Relaxed structures from a DFT study of gaseous Sn(allyl); name: (allyl)tin

They can include metastable forms and fragments. An ion may have rearranged or come apart. Learned potentials proposed many of the starting structures.

The neutral form of Sn(allyl) (3 C, 5 H and 1 Sn atoms, doublet), relaxed in ωB97X-D3(BJ):
9
pbc="F F F"
Sn -1.118 -1.553 0.476
C -0.909 0.84 0.174
C 0.383 0.306 0.334
C 0.909 -0.682 -0.52
H -1.326 0.932 -0.824
H -1.296 1.523 0.919
H 0.873 0.454 1.294
H 1.869 -1.126 -0.288
H 0.615 -0.693 -1.565

The cation of Sn(allyl) (3 C, 5 H and 1 Sn atoms, charge +1, singlet), relaxed in ωB97X-D3(BJ):
9
pbc="F F F"
Sn -1.115 -1.514 0.341
C -0.91 0.816 0.217
C 0.41 0.339 0.334
C 0.902 -0.694 -0.493
H -1.364 0.873 -0.776
H -1.309 1.512 0.944
H 0.936 0.531 1.268
H 1.873 -1.132 -0.301
H 0.577 -0.731 -1.536

The anion of Sn(allyl) (3 C, 5 H and 1 Sn atoms, charge -1, triplet), relaxed in ωB97X-D3(BJ):
9
pbc="F F F"
Sn 2.589 0.531 -0.897
C 0.393 -0.112 -1.011
C -0.338 0.402 0.152
C -0.74 -0.281 1.233
H 0.366 -1.203 -1.072
H 0.029 0.321 -1.947
H -0.519 1.479 0.148
H -1.205 0.216 2.079
H -0.575 -1.353 1.315
